Relaxed structures from a DFT study of interstitial H in amorphous InGaZnO4 of low density (5.24 g/cm³)

They can include metastable forms and reference structures, such as a clean host or a free molecule. Learned potentials proposed many of the starting structures, and made any amorphous part.

A periodic cell (Ga24HIn24O96Zn24, charge +1), relaxed in r2SCAN:
169
Lattice="13.1051 0 0 0 13.1051 0 0 0 13.1051" pbc="T T T"
Zn 10.735 4.546 0.142
Ga 9.731 7.653 0.113
Zn 4.739 2.284 0.246
O 0.252 10.464 0.204
O 1.358 5.459 0.289
O 11.45 8.193 0.334
O 5.088 4.202 0.486
O 9.372 5.908 0.534
Zn 7.506 9.993 0.493
In 2.543 7.15 0.621
O 5.629 9.441 0.633
Ga 4.597 10.98 0.604
Zn 12.429 12.066 0.69
O 3.195 1.263 0.762
O 2.813 11.304 0.837
O 10.755 13.004 0.872
O 7.884 11.948 0.957
O 6.644 6.646 1.191
O 8.742 8.747 1.222
O 6.243 2.039 1.587
O 10.319 3.316 1.677
Ga 0.591 4.45 1.651
In 1.507 0.788 1.835
O 12.079 5.482 1.763
O 0.487 2.63 1.922
Ga 8.162 5.993 1.91
Zn 5.483 7.976 1.918
In 12.531 7.531 2.039
O 1.304 8.294 1.971
Zn 1.396 10.339 2
Ga 9.41 12.555 2.011
In 6.378 0.029 2.227
Ga 5.702 3.76 2.164
O 3.77 7.033 2.319
O 5.048 11.53 2.426
Zn 11.818 2.178 2.458
In 8.554 2.626 2.502
O 7.392 4.377 2.524
O 0.291 12.126 2.484
Zn 9.902 9.277 2.598
O 8.294 0.669 2.875
O 10.028 11.222 3.205
O 1.341 5.11 3.258
In 10.795 4.799 3.351
O 9.189 6.261 3.406
O 11.385 8.476 3.45
O 4.477 3.856 3.481
Zn 3.268 5.418 3.505
O 2.476 0.643 3.64
O 10.963 0.895 3.552
O 2.545 10.254 3.609
O 5.567 8.603 3.819
In 3.307 8.397 3.942
Zn 5.872 10.447 4.005
In 3.612 12.074 3.966
O 5.358 0.582 4.117
O 7.313 11.65 4.136
In 12.097 12.357 4.088
O 12.121 3.364 4.224
O 9.255 3.481 4.305
O 8.707 8.92 4.398
Ga 8.856 10.773 4.616
Ga 0.49 4.354 4.741
Zn 8.151 4.997 4.732
O 11.76 5.958 4.89
In 4.628 2.365 4.986
O 3.367 6.671 5.032
In 10.327 7.541 5.047
Zn 7.029 7.954 4.961
Zn 10.544 2.053 5.079
Ga 1.723 1.323 5.188
O 1.947 3.155 5.205
In 7.08 0.276 5.397
O 6.696 6.049 5.396
O 0.229 0.408 5.532
O 4.508 10.906 5.453
O 9.016 0.843 5.947
O 11.522 11.686 5.908
O 6.603 2.31 6.031
Zn 4.806 5.905 6.007
O 3.29 0.994 6.155
O 9.37 5.919 6.204
O 4.298 3.964 6.384
O 8.822 11.046 6.405
O 0.437 4.67 6.599
In 11.256 4.875 6.648
O 10.503 2.98 6.829
Ga 2.423 3.97 6.893
O 10.466 8.648 6.922
Zn 9.983 12.537 6.855
O 7.367 8.347 6.958
O 6.232 12.518 7.119
Ga 12.809 12.576 7.113
In 8.539 2.511 7.239
Ga 4.77 11.388 7.175
Ga 8.817 9.462 7.341
In 7.684 6.215 7.412
Zn 5.683 3.3 7.561
O 2.642 5.54 7.825
O 0.25 10.915 7.788
Ga 2.778 0.842 7.937
O 5.443 6.494 7.872
In 12.211 9.268 7.925
O 7.397 4.165 8.085
O 11.28 0.052 8.16
Zn 0.628 5.924 8.151
O 0.556 7.836 8.232
Zn 5.656 8.359 8.216
O 1.05 0.249 8.292
O 2.362 2.682 8.297
O 3.693 12.371 8.361
O 5.152 10.142 8.481
O 11.534 5.658 8.551
Ga 6.277 0.329 8.687
O 7.942 1.076 8.702
O 5.064 1.753 8.681
Ga 4.008 5.864 8.974
O 8.426 10.14 8.99
O 12.438 2.877 9.124
Ga 11.356 1.424 9.322
O 8.613 6.578 9.295
Zn 1.177 11.672 9.334
Ga 1.083 3.173 9.538
O 9.845 2.585 9.669
Zn 11.057 4.126 9.755
O 4.914 4.43 9.761
O 3.524 7.47 9.763
O 11.158 9.012 9.786
Zn 6.665 10.435 9.804
O 1.054 4.976 9.947
Zn 7.043 4.608 9.981
In 10.729 6.973 9.964
In 1.522 8.033 10.073
Zn 4.214 11.758 10.159
O 6.158 12.396 10.241
Ga 5.13 2.669 10.294
O 6.301 8.43 10.267
Ga 8.356 1.772 10.372
O 0.826 10.04 10.455
Ga 7.669 7.305 10.699
In 9.511 10.083 10.687
O 6.937 2.837 10.832
O 2.382 12.298 10.83
O 11.617 0.937 11.104
O 1.263 2.31 11.144
O 12.915 7.373 11.135
O 10.973 5.334 11.299
In 4.503 8.449 11.422
O 6.971 5.806 11.492
O 9.199 8.043 11.482
O 8.594 0.433 11.614
O 4.416 1.609 11.551
In 0.052 5.36 11.715
O 4.266 10.509 11.664
O 7.667 10.603 11.675
In 12.316 9.36 11.831
O 10.886 10.983 11.846
In 2.462 0.874 11.978
Ga 12.8 1.919 12.116
O 2.375 8.489 12.108
In 2.043 10.611 12.13
Ga 7.268 12.357 12.064
Zn 10.411 12.877 12.064
H 5.075 0.1 12.435
O 4.367 6.804 12.622
O 12.397 3.594 12.717
Ga 5.787 5.739 12.902
O 5.613 12.615 13.008
O 0.494 0.505 13.067

A periodic cell (Ga24HIn24O96Zn24, charge +1), relaxed in HSE06:
169
Lattice="13.1051 0 0 0 13.1051 0 0 0 13.1051" pbc="T T T"
Zn 10.752 4.552 0.139
Ga 9.707 7.655 0.113
Zn 4.647 2.297 0.23
O 0.245 10.47 0.176
O 1.384 5.463 0.293
O 11.42 8.205 0.313
O 5.056 4.204 0.505
O 9.381 5.906 0.526
Zn 7.491 9.988 0.466
In 2.539 7.172 0.627
O 5.624 9.449 0.649
Ga 4.596 10.977 0.599
O 3.143 1.214 0.727
Zn 12.432 12.07 0.687
O 2.813 11.256 0.826
O 10.721 12.943 0.85
O 7.832 11.931 0.941
O 6.632 6.583 1.248
O 8.728 8.753 1.208
O 6.096 1.977 1.543
O 10.386 3.368 1.715
Ga 0.641 4.5 1.689
In 1.487 0.809 1.831
O 12.126 5.52 1.786
O 0.535 2.678 1.932
Ga 8.169 5.911 1.895
Zn 5.494 7.969 1.916
O 1.27 8.307 1.92
Ga 9.354 12.503 1.948
In 12.507 7.577 2.005
Zn 1.405 10.334 1.996
Ga 5.728 3.698 2.146
In 6.351 0.049 2.223
O 3.751 7.087 2.332
O 7.45 4.258 2.438
O 5.032 11.556 2.428
Zn 11.88 2.256 2.508
O 0.282 12.149 2.481
In 8.7 2.604 2.58
Zn 9.863 9.274 2.608
O 8.289 0.678 2.789
O 9.995 11.23 3.184
O 1.392 5.121 3.295
In 10.836 4.861 3.365
O 9.179 6.245 3.388
O 11.358 8.465 3.43
O 4.544 3.876 3.499
Zn 3.325 5.448 3.508
O 2.464 0.63 3.629
O 10.986 0.974 3.571
O 2.551 10.243 3.622
O 5.59 8.63 3.823
In 3.36 8.422 3.976
Zn 5.87 10.484 3.994
In 3.596 12.072 3.958
O 5.37 0.597 4.132
O 7.321 11.676 4.146
In 12.09 12.415 4.066
O 12.148 3.428 4.245
O 9.308 3.527 4.34
O 8.716 8.934 4.416
Ga 8.859 10.793 4.616
Ga 0.535 4.368 4.766
Zn 8.198 5.037 4.756
O 11.746 6.006 4.921
In 4.657 2.376 4.987
O 3.416 6.7 5.042
Zn 7.036 7.955 4.965
Zn 10.587 2.095 5.125
In 10.338 7.577 5.065
Ga 1.738 1.319 5.181
O 1.951 3.149 5.232
In 7.07 0.28 5.413
O 6.712 6.051 5.408
O 4.503 10.936 5.448
O 0.242 0.412 5.525
O 9.003 0.866 5.937
O 11.504 11.731 5.859
O 6.61 2.31 6.038
Zn 4.822 5.892 6.026
O 3.295 1.001 6.149
O 9.375 5.962 6.219
O 4.309 3.951 6.391
O 8.829 11.048 6.403
O 0.431 4.681 6.606
In 11.256 4.901 6.651
Zn 9.974 12.556 6.84
O 10.486 3.02 6.857
Ga 2.448 3.941 6.912
O 10.479 8.67 6.923
O 7.38 8.342 6.965
O 6.243 12.517 7.125
Ga 12.79 12.563 7.09
In 8.532 2.514 7.237
Ga 4.776 11.397 7.172
Ga 8.823 9.467 7.334
In 7.684 6.214 7.418
Zn 5.696 3.295 7.573
O 2.656 5.507 7.837
O 0.178 10.897 7.788
Ga 2.758 0.815 7.916
O 5.448 6.491 7.884
In 12.215 9.217 7.963
O 11.276 0.068 8.138
O 7.409 4.169 8.082
Zn 0.648 5.914 8.155
Zn 5.672 8.36 8.212
O 1.049 0.202 8.263
O 2.35 2.649 8.299
O 0.578 7.824 8.252
O 3.707 12.38 8.355
O 5.156 10.142 8.463
O 11.51 5.661 8.552
Ga 6.288 0.333 8.687
O 7.948 1.087 8.702
O 5.092 1.757 8.691
Ga 4.018 5.854 8.98
O 8.437 10.125 8.986
O 12.438 2.857 9.12
Ga 11.346 1.417 9.323
O 8.574 6.552 9.316
Zn 1.139 11.644 9.326
Ga 1.076 3.158 9.537
O 9.852 2.577 9.7
Zn 11.076 4.116 9.753
O 4.917 4.42 9.763
O 3.515 7.44 9.785
O 11.147 8.943 9.799
Zn 6.67 10.43 9.789
Zn 7.038 4.6 9.994
O 1.041 4.953 9.952
In 10.67 6.935 9.964
In 1.528 8.02 10.093
Zn 4.206 11.751 10.154
O 6.157 12.392 10.228
Ga 5.131 2.661 10.301
O 6.285 8.427 10.267
Ga 8.357 1.77 10.378
O 0.824 10.014 10.45
Ga 7.634 7.294 10.713
In 9.504 10.045 10.68
O 6.937 2.829 10.834
O 2.363 12.271 10.827
O 11.612 0.919 11.095
O 1.246 2.283 11.131
O 12.968 7.369 11.187
O 10.991 5.342 11.291
In 4.493 8.442 11.416
O 4.367 1.616 11.533
O 6.938 5.806 11.512
O 9.163 8.029 11.485
O 8.576 0.418 11.604
O 4.263 10.492 11.648
In 0.069 5.359 11.723
O 7.673 10.604 11.655
In 12.317 9.347 11.824
O 10.893 10.965 11.777
In 2.426 0.847 11.954
Ga 7.239 12.35 12.034
Zn 10.399 12.852 12.039
Ga 12.782 1.918 12.101
O 2.392 8.489 12.106
In 2.041 10.59 12.123
H 5.05 0.098 12.437
O 12.388 3.596 12.679
O 4.384 6.843 12.666
Ga 5.766 5.731 12.931
O 5.59 12.594 12.979
O 0.462 0.527 13.08

A periodic cell (Ga24HIn24O96Zn24, charge +1), relaxed in r2SCAN:
169
Lattice="13.1051 0 0 0 13.1051 0 0 0 13.1051" pbc="T T T"
Ga 9.676 7.481 0.072
Zn 4.718 2.091 0.21
O 0.256 10.41 0.169
O 1.349 5.43 0.311
O 11.36 8.133 0.299
Zn 7.472 9.841 0.297
Zn 10.715 4.379 0.375
O 5.391 3.934 0.457
O 9.344 5.727 0.519
O 5.557 9.334 0.487
Ga 4.636 11.033 0.465
Zn 12.431 12.024 0.547
In 2.536 7.138 0.588
O 3.119 1.191 0.745
O 10.807 13.014 0.744
O 2.829 11.271 0.787
O 8.621 8.548 1.149
O 8.054 11.513 1.076
O 6.572 6.353 1.34
In 1.427 0.78 1.789
Ga 0.652 4.536 1.762
O 12.095 5.487 1.834
Ga 9.477 12.404 1.787
O 5.743 1.764 1.937
O 0.552 2.709 1.905
Ga 8.165 5.696 1.921
Zn 5.547 7.908 1.862
O 1.282 8.278 1.946
Zn 1.403 10.328 1.929
In 12.488 7.574 1.989
In 6.586 12.8 1.96
O 10.335 3.34 2.085
Ga 5.848 3.682 2.217
O 8.369 0.691 2.346
O 3.773 7.071 2.275
O 5.012 11.485 2.386
O 0.192 12.125 2.415
Zn 11.948 2.302 2.546
Zn 9.719 9.146 2.549
H 5.207 1.42 2.718
O 7.551 4.077 2.716
O 10.087 11.264 3.186
O 1.402 5.239 3.316
O 9.159 6.235 3.394
O 11.284 8.464 3.393
In 9.105 2.173 3.457
O 4.528 3.922 3.452
In 10.815 4.881 3.499
Zn 3.365 5.485 3.48
O 2.476 10.295 3.582
O 2.23 0.59 3.67
O 11.031 1.097 3.727
O 5.561 8.628 3.742
In 3.287 8.449 3.863
In 3.556 12.121 3.877
In 11.956 12.31 3.945
Zn 5.816 10.474 3.95
O 7.251 11.748 4.014
O 5.081 0.652 4.102
O 12.27 3.478 4.322
O 8.674 9.008 4.345
Ga 8.806 10.872 4.516
Zn 7.963 5.046 4.613
Ga 0.572 4.573 4.833
O 9.245 3.661 4.859
Zn 7 8.045 4.932
In 4.465 2.487 5.026
O 11.819 6.021 4.991
O 3.341 6.753 5.006
In 10.335 7.621 5.083
Ga 1.639 1.435 5.187
O 2.017 3.255 5.214
In 6.808 0.294 5.325
O 6.639 6.151 5.361
O 4.478 10.968 5.394
O 8.823 0.893 5.536
Zn 11.579 2.022 5.505
O 0.018 0.772 5.643
O 11.483 11.828 5.827
O 6.48 2.352 5.911
Zn 4.753 5.996 6.005
O 3.166 1.035 6.163
O 9.412 6.087 6.255
O 8.769 11.15 6.305
O 4.278 4.07 6.434
O 0.474 4.694 6.686
In 11.175 4.899 6.7
Zn 9.862 12.722 6.655
In 8.572 2.627 6.819
O 7.366 8.431 6.917
O 10.475 8.781 6.902
O 10.677 2.888 6.976
Ga 2.419 4.03 6.978
Ga 4.675 11.422 7.135
O 6.162 12.522 7.072
Ga 12.695 12.625 7.115
In 7.647 6.282 7.343
Ga 8.806 9.574 7.268
Zn 5.723 3.382 7.537
O 5.439 6.553 7.829
O 0.117 10.964 7.792
Ga 2.665 0.858 7.932
O 7.483 4.189 7.911
O 2.628 5.592 7.923
O 11.135 0.168 8.021
In 12.213 9.24 8.007
Zn 5.567 8.392 8.206
O 0.939 0.271 8.284
O 2.342 2.701 8.346
Zn 0.585 5.936 8.252
O 0.58 7.85 8.285
O 3.571 12.373 8.305
O 5.109 10.179 8.426
O 8.014 1.175 8.458
Ga 6.331 0.447 8.552
O 5.082 1.809 8.602
O 11.518 5.675 8.574
O 8.453 10.202 8.939
Ga 4.052 5.915 8.992
Ga 11.308 1.492 9.243
O 12.44 2.919 9.164
O 8.489 6.477 9.301
Zn 1.112 11.68 9.318
Ga 1.076 3.211 9.599
O 5.028 4.476 9.639
Zn 6.653 10.425 9.673
O 9.884 2.634 9.79
O 3.608 7.521 9.794
O 11.125 8.936 9.832
Zn 11.094 4.149 9.883
Zn 7.181 4.6 9.889
In 10.55 6.944 9.906
O 1.016 5.001 10.026
In 1.604 8.024 10.113
Zn 4.167 11.804 10.093
O 6.107 12.453 10.057
Ga 8.365 1.755 10.214
Ga 5.131 2.723 10.226
O 6.277 8.44 10.233
O 0.826 10.023 10.427
O 6.958 2.821 10.691
Ga 7.574 7.268 10.704
In 9.461 10.062 10.689
O 2.332 12.316 10.781
O 11.629 0.819 10.972
O 1.207 2.327 11.186
O 10.961 5.466 11.314
O 0.004 7.405 11.297
O 8.51 0.345 11.428
O 4.287 1.789 11.468
O 6.963 5.75 11.498
O 9.109 8.006 11.469
In 4.582 8.46 11.541
O 4.293 10.565 11.583
O 7.581 10.625 11.552
Ga 7.02 12.392 11.748
In 13.079 5.374 11.786
In 12.297 9.304 11.815
O 10.865 10.944 11.83
In 2.448 0.881 11.939
Zn 10.336 12.857 11.939
Ga 12.713 1.858 12.043
O 2.494 8.531 12.14
In 2.051 10.621 12.082
O 12.191 3.514 12.626
O 4.372 6.669 12.604
Ga 5.785 5.591 12.905
O 0.445 0.495 13.027
O 5.748 12.551 13.069

A periodic cell (Ga24HIn24O96Zn24, charge +1), relaxed in HSE06:
169
Lattice="13.1051 0 0 0 13.1051 0 0 0 13.1051" pbc="T T T"
Ga 9.678 7.479 0.056
Zn 4.679 2.124 0.22
O 0.263 10.428 0.15
O 1.344 5.441 0.316
O 11.359 8.127 0.283
Zn 7.48 9.849 0.293
Zn 10.715 4.365 0.394
O 5.361 3.956 0.473
O 9.35 5.727 0.505
O 5.567 9.349 0.487
Ga 4.648 11.033 0.455
In 2.517 7.156 0.585
Zn 12.452 12.041 0.563
O 3.102 1.183 0.737
O 10.79 12.97 0.739
O 2.846 11.247 0.781
O 8.638 8.551 1.13
O 8.045 11.51 1.105
O 6.579 6.374 1.319
In 1.425 0.805 1.799
Ga 0.653 4.551 1.768
Zn 5.53 7.914 1.848
Ga 9.468 12.397 1.8
O 5.732 1.766 1.938
O 0.556 2.725 1.924
O 12.093 5.489 1.856
Ga 8.162 5.699 1.895
O 1.239 8.276 1.905
Zn 1.42 10.309 1.92
In 6.589 12.816 1.939
In 12.464 7.573 1.977
O 10.33 3.343 2.106
Ga 5.833 3.681 2.221
O 3.747 7.108 2.278
O 8.37 0.694 2.358
O 5.019 11.518 2.383
O 0.192 12.146 2.429
Zn 11.953 2.333 2.576
Zn 9.7 9.131 2.562
H 5.217 1.421 2.73
O 7.527 4.102 2.695
O 10.084 11.272 3.201
O 1.403 5.231 3.327
O 9.147 6.227 3.374
O 11.272 8.443 3.389
In 9.136 2.146 3.477
O 4.526 3.929 3.463
In 10.798 4.892 3.506
Zn 3.359 5.508 3.48
O 2.501 10.283 3.576
O 2.226 0.572 3.67
O 11.046 1.099 3.739
O 5.575 8.646 3.74
In 3.333 8.466 3.89
Zn 5.815 10.498 3.94
In 3.56 12.123 3.865
In 11.95 12.313 3.94
O 7.257 11.759 4.03
O 5.078 0.67 4.103
O 12.254 3.496 4.333
O 8.678 9.012 4.355
Ga 8.804 10.876 4.525
Zn 7.933 5.036 4.568
O 9.212 3.651 4.845
Ga 0.58 4.553 4.834
Zn 7.006 8.034 4.928
In 4.469 2.492 5.027
O 11.792 6.024 4.995
O 3.367 6.775 5.009
In 10.342 7.627 5.091
Ga 1.648 1.422 5.188
O 2.007 3.241 5.219
In 6.799 0.304 5.318
O 6.638 6.146 5.366
O 4.474 10.992 5.389
O 8.811 0.893 5.54
Zn 11.603 2.031 5.53
O 0.03 0.781 5.662
O 11.49 11.848 5.815
O 6.474 2.348 5.911
Zn 4.751 5.983 6.022
O 3.171 1.042 6.165
O 9.407 6.103 6.25
O 8.788 11.133 6.312
O 4.27 4.056 6.434
O 0.486 4.702 6.676
In 11.155 4.913 6.687
Zn 9.86 12.72 6.659
In 8.563 2.629 6.807
O 7.379 8.415 6.917
O 10.492 8.778 6.899
O 10.652 2.92 6.957
Ga 2.414 4.015 6.982
Ga 4.687 11.43 7.131
O 6.167 12.536 7.063
Ga 12.688 12.615 7.118
In 7.646 6.266 7.328
Ga 8.818 9.558 7.265
Zn 5.72 3.37 7.539
O 5.44 6.551 7.837
O 0.071 10.951 7.809
Ga 2.656 0.843 7.922
O 7.482 4.187 7.898
O 2.636 5.568 7.934
O 11.138 0.181 8.018
In 12.216 9.212 8.021
Zn 0.595 5.933 8.244
Zn 5.604 8.395 8.195
O 0.948 0.234 8.274
O 2.324 2.682 8.341
O 0.59 7.846 8.306
O 3.586 12.377 8.302
O 5.131 10.18 8.403
Ga 6.341 0.448 8.548
O 8.014 1.189 8.46
O 5.099 1.807 8.619
O 11.499 5.676 8.552
O 8.466 10.167 8.939
Ga 4.055 5.912 8.996
O 12.442 2.893 9.154
Ga 11.307 1.476 9.266
O 8.461 6.468 9.296
Zn 1.099 11.665 9.325
Ga 1.069 3.199 9.597
O 5.024 4.469 9.64
Zn 6.666 10.424 9.671
O 9.895 2.624 9.812
O 3.598 7.499 9.817
O 11.132 8.883 9.833
Zn 11.113 4.143 9.859
Zn 7.164 4.598 9.885
In 10.513 6.918 9.881
O 0.988 4.983 10.023
O 6.119 12.448 10.047
In 1.613 8.03 10.124
Zn 4.17 11.812 10.093
Ga 8.368 1.76 10.217
Ga 5.136 2.72 10.234
O 6.27 8.442 10.24
O 0.842 10.016 10.434
O 6.961 2.821 10.694
Ga 7.556 7.263 10.702
In 9.472 10.026 10.677
O 2.335 12.317 10.796
O 11.633 0.817 10.99
O 1.2 2.316 11.181
O 10.987 5.476 11.282
O 0.065 7.416 11.349
O 8.511 0.348 11.423
O 4.264 1.815 11.474
O 6.936 5.755 11.495
O 9.096 7.988 11.456
In 4.577 8.463 11.539
O 7.613 10.63 11.546
O 4.301 10.562 11.573
Ga 7.032 12.386 11.732
In 13.083 5.386 11.783
In 12.312 9.298 11.819
O 10.879 10.924 11.774
In 2.439 0.885 11.936
Zn 10.337 12.833 11.934
Ga 12.711 1.869 12.05
O 2.514 8.548 12.147
In 2.062 10.621 12.083
O 12.194 3.527 12.623
O 4.369 6.696 12.627
Ga 5.77 5.604 12.91
O 0.444 0.523 13.048
O 5.768 12.539 13.057

A periodic cell (Ga24HIn24O96Zn24, charge -1), relaxed in r2SCAN:
169
Lattice="13.1051 0 0 0 13.1051 0 0 0 13.1051" pbc="T T T"
Ga 9.782 7.61 0.119
O 5.724 12.622 0.059
Zn 5.032 1.835 0.159
Zn 10.783 4.503 0.244
O 0.284 10.48 0.234
O 5.23 4.062 0.313
O 11.527 8.104 0.342
O 0.997 5.841 0.364
O 9.383 5.871 0.547
Zn 7.622 10.101 0.545
In 2.584 7.159 0.565
O 5.718 9.465 0.587
Ga 4.708 11.045 0.573
Zn 12.469 12.103 0.7
O 3.264 1.233 0.774
O 2.896 11.236 0.846
O 10.813 13.073 0.944
O 6.663 6.653 1.133
O 8.841 8.76 1.212
O 8.135 11.855 1.267
O 6.361 1.973 1.611
H 2.52 4.253 1.645
O 10.218 3.196 1.675
Ga 0.864 4.429 1.74
In 1.539 0.868 1.831
O 12.047 5.283 1.791
O 0.382 2.61 1.884
Ga 8.142 5.949 1.896
Zn 5.533 8.014 1.883
Ga 5.632 3.698 2.046
In 12.672 7.297 2.001
Zn 1.427 10.35 2.008
O 1.391 8.287 2.055
O 3.832 6.988 2.214
In 6.51 12.971 2.184
Ga 9.583 12.627 2.265
Zn 11.738 2.079 2.393
In 8.418 2.592 2.5
O 7.304 4.377 2.526
O 5.074 11.459 2.478
O 0.344 12.156 2.495
Zn 10.058 9.256 2.562
O 8.282 0.655 3.099
O 10.184 11.15 3.334
O 4.488 3.807 3.438
In 10.76 4.677 3.353
O 1.112 5.338 3.415
Zn 3.138 5.296 3.366
O 9.176 6.177 3.406
O 11.459 8.286 3.394
O 10.929 0.757 3.536
O 2.492 0.685 3.649
O 2.53 10.262 3.642
In 3.174 8.314 3.773
O 5.552 8.555 3.804
In 3.626 12.087 3.922
O 5.388 0.561 4.085
Zn 5.837 10.396 4.057
In 12.19 12.31 4.135
O 7.338 11.535 4.216
O 12.065 3.238 4.264
O 9.19 3.419 4.315
O 8.759 8.841 4.384
Ga 8.898 10.68 4.636
Zn 8.107 4.956 4.71
Ga 0.303 4.439 4.819
In 4.669 2.349 4.95
O 11.735 5.808 4.942
O 3.318 6.597 4.89
Zn 7.044 7.94 4.909
In 10.348 7.46 5.008
Zn 10.529 2.02 5.071
Ga 1.716 1.408 5.167
O 1.854 3.244 5.173
In 7.145 0.277 5.298
O 6.688 6.045 5.376
O 4.49 10.957 5.46
O 0.258 0.437 5.55
Zn 4.774 5.921 5.88
O 9.05 0.81 5.977
O 6.621 2.322 6.015
O 11.614 11.668 5.971
O 3.278 1.095 6.152
O 9.349 5.901 6.206
O 4.27 3.985 6.328
O 8.923 10.989 6.424
O 0.363 4.644 6.698
In 11.181 4.843 6.755
O 10.468 2.943 6.866
Ga 2.386 4.013 6.856
O 7.378 8.367 6.927
O 10.501 8.59 6.912
Zn 10.032 12.511 6.864
O 6.272 12.576 7.071
In 8.497 2.507 7.204
Ga 4.802 11.454 7.154
Ga 12.857 12.62 7.151
In 7.654 6.244 7.386
Ga 8.86 9.417 7.367
Zn 5.663 3.386 7.515
O 2.601 5.585 7.793
O 5.4 6.552 7.775
O 0.298 10.954 7.839
Ga 2.805 0.923 7.939
In 12.211 9.329 7.9
O 7.391 4.201 8.062
O 11.303 0.081 8.175
Zn 0.588 5.949 8.186
O 0.543 7.874 8.205
Zn 5.648 8.401 8.156
O 1.09 0.293 8.313
O 2.336 2.749 8.293
O 5.174 10.186 8.44
O 3.764 12.472 8.351
Ga 6.243 0.417 8.617
O 5.05 1.847 8.637
O 11.516 5.664 8.613
O 7.925 1.127 8.718
Ga 3.989 5.94 8.903
O 8.437 10.121 9.004
O 12.396 2.896 9.188
O 8.615 6.658 9.252
Ga 11.319 1.432 9.374
Zn 1.167 11.732 9.394
Ga 1.054 3.21 9.552
O 4.921 4.522 9.684
O 3.522 7.545 9.711
O 9.84 2.605 9.771
O 11.133 9.113 9.752
Zn 6.665 10.436 9.772
Zn 11.041 4.15 9.897
In 10.731 7.064 9.938
Zn 7.058 4.652 9.954
O 1.034 5.01 9.986
In 1.52 8.104 10.044
O 6.309 8.449 10.229
Zn 4.196 11.82 10.158
O 6.13 12.44 10.156
Ga 5.095 2.778 10.26
Ga 8.324 1.807 10.402
O 0.822 10.091 10.499
Ga 7.692 7.347 10.69
In 9.496 10.139 10.731
O 6.907 2.891 10.808
O 2.39 12.328 10.849
O 12.879 7.454 11.04
O 11.577 0.844 11.129
O 1.251 2.271 11.111
O 10.911 5.468 11.324
In 4.535 8.465 11.411
O 4.383 1.688 11.457
O 6.999 5.839 11.458
O 9.212 8.081 11.498
O 8.494 0.453 11.646
O 4.312 10.531 11.61
In 13.056 5.446 11.712
O 7.652 10.704 11.678
In 12.318 9.385 11.876
O 10.864 10.988 11.943
Ga 7.033 12.439 11.878
In 2.518 0.919 11.992
Ga 12.788 1.873 12.078
O 2.404 8.514 12.079
In 2.087 10.635 12.15
Zn 10.294 12.891 12.187
O 12.281 3.562 12.503
O 4.369 6.744 12.516
Ga 5.801 5.697 12.869
O 0.537 0.509 13.058
